Relaxed structures from a DFT study of Mn in place of Ti at the 180° domain wall on (100) in tetragonal PbTiO3

They can include metastable forms and reference structures, such as a clean host or a free molecule. Learned potentials proposed many of the starting structures, and made any amorphous part.

The defect with the wall at one place (MnO108Pb36Ti35, net moment 3 μB), relaxed in r2SCAN+rVV10:
180
Lattice="8.2658 0 0 0 7.8106 0 0.0004 0.0001 35.1343" pbc="T T T"
Pb 4.105 0.2 0.001
Pb 8.235 0.2 0.003
O 2.038 1.869 0.002
O 6.171 1.867 0.002
Pb 4.102 4.105 0.002
Pb 8.237 4.105 0.001
O 2.038 5.772 0.002
O 6.17 5.773 0.002
O 0.078 1.922 1.924
O 4.21 1.921 1.925
Ti 1.889 2.008 1.947
Ti 6.021 2.008 1.948
O 0.078 5.827 1.924
O 4.211 5.827 1.925
Ti 1.888 5.914 1.948
Ti 6.022 5.913 1.948
O 2.15 3.881 1.97
O 6.282 3.881 1.969
O 2.149 7.786 1.969
O 6.282 7.786 1.969
Pb 3.768 0.029 3.911
Pb 7.9 0.03 3.911
O 2.187 1.927 3.912
O 6.321 1.928 3.912
Pb 3.768 3.935 3.911
Pb 7.9 3.934 3.911
O 2.187 5.833 3.913
O 6.321 5.833 3.912
O 0.098 1.938 5.861
O 4.229 1.938 5.861
Ti 1.868 1.951 5.862
Ti 6 1.951 5.865
O 2.192 3.893 5.868
O 6.324 3.893 5.866
O 0.097 5.843 5.862
O 4.23 5.843 5.861
Ti 1.867 5.856 5.864
Ti 6 5.856 5.862
O 2.192 7.798 5.868
O 6.324 7.798 5.866
O 2.191 1.94 7.821
O 6.323 1.94 7.82
Pb 3.769 3.902 7.822
Pb 7.9 3.9 7.822
O 2.191 5.845 7.822
O 6.32 5.844 7.82
Pb 3.769 7.804 7.822
Pb 7.9 7.807 7.822
O 0.099 1.941 9.773
Ti 1.867 1.944 9.77
O 4.23 1.941 9.78
Ti 6.001 1.944 9.78
O 2.193 3.894 9.778
O 6.322 3.895 9.775
O 0.097 5.846 9.774
Ti 1.865 5.849 9.778
O 4.23 5.846 9.78
Ti 6 5.849 9.773
O 2.193 7.799 9.778
O 6.322 7.798 9.774
O 2.192 1.942 11.73
O 6.328 1.94 11.727
Pb 3.775 3.892 11.728
Pb 7.897 3.892 11.736
O 2.183 5.846 11.74
O 6.319 5.846 11.732
Pb 3.775 7.807 11.728
Pb 7.897 7.807 11.736
O 0.094 1.94 13.67
Ti 1.857 1.943 13.672
O 4.241 1.942 13.687
Ti 6.017 1.944 13.707
O 2.189 3.895 13.687
O 6.325 3.899 13.682
O 0.098 5.845 13.698
Ti 1.868 5.849 13.688
O 4.227 5.846 13.695
Ti 5.999 5.849 13.679
O 2.189 7.799 13.686
O 6.326 7.793 13.683
Pb 3.761 0.005 15.613
O 2.191 1.941 15.629
O 6.325 1.938 15.637
Pb 3.762 3.886 15.61
Pb 7.944 3.952 15.673
O 2.18 5.846 15.661
O 6.322 5.843 15.65
Pb 7.94 7.758 15.674
O 0.098 1.938 17.577
Ti 1.87 1.948 17.575
O 4.224 1.94 17.576
Ti 5.998 1.956 17.575
O 2.169 3.92 17.572
O 6.316 3.912 17.571
O 0.223 5.834 17.583
O 4.149 5.847 17.575
Mn 2.002 5.851 17.574
Ti 5.927 5.857 17.573
O 2.169 7.77 17.572
O 6.316 7.779 17.569
Pb 7.973 4.01 19.449
Pb 3.76 0.039 19.535
O 2.189 1.931 19.512
O 6.322 1.919 19.506
Pb 3.758 3.919 19.539
O 2.177 5.832 19.479
O 6.321 5.834 19.49
Pb 7.943 7.793 19.464
Ti 6.048 2.021 21.434
O 2.146 3.882 21.441
O 2.145 7.788 21.438
O 0.071 1.922 21.508
O 4.226 1.921 21.484
Ti 1.876 2.003 21.483
O 6.277 3.885 21.454
O 0.079 5.824 21.471
O 4.207 5.828 21.48
Ti 1.893 5.911 21.471
Ti 6.023 5.915 21.47
O 6.288 7.777 21.455
Pb 4.142 0.217 23.404
Pb 8.212 0.191 23.4
O 2.042 1.874 23.411
O 6.17 1.86 23.417
Pb 4.133 4.09 23.414
Pb 8.242 4.1 23.41
O 2.021 5.778 23.402
O 6.172 5.777 23.41
O 3.999 1.924 25.332
O 8.135 1.923 25.333
O 3.998 5.825 25.326
O 8.129 5.825 25.338
Ti 2.186 2.007 25.355
Ti 6.325 2.008 25.353
O 1.925 3.881 25.374
O 6.056 3.882 25.372
Ti 2.189 5.917 25.351
Ti 6.321 5.912 25.364
O 1.928 7.786 25.382
O 6.06 7.785 25.379
Pb 0.312 0.033 27.316
Pb 4.44 0.037 27.317
O 1.89 1.928 27.32
O 6.02 1.928 27.32
Pb 0.314 3.94 27.316
Pb 4.439 3.936 27.319
O 1.891 5.831 27.318
O 6.019 5.829 27.32
O 3.98 1.935 29.273
O 8.114 1.935 29.273
Ti 2.208 1.96 29.273
Ti 6.343 1.96 29.271
O 1.886 3.892 29.274
O 6.016 3.892 29.274
O 3.981 5.84 29.274
O 8.112 5.84 29.272
Ti 2.21 5.865 29.272
Ti 6.341 5.865 29.274
O 1.885 7.797 29.272
O 6.017 7.797 29.272
Pb 0.309 0.034 31.227
Pb 4.442 0.036 31.227
O 1.888 1.925 31.226
O 6.021 1.925 31.226
Pb 0.309 3.941 31.227
Pb 4.442 3.939 31.227
O 1.888 5.832 31.226
O 6.022 5.832 31.226
O 3.998 1.921 33.213
O 8.131 1.921 33.213
Ti 2.187 2.009 33.19
Ti 6.32 2.009 33.189
O 1.926 3.881 33.168
O 6.06 3.881 33.169
O 3.998 5.826 33.213
O 8.131 5.826 33.214
Ti 2.187 5.915 33.189
Ti 6.32 5.914 33.19
O 1.927 7.786 33.169
O 6.059 7.786 33.169
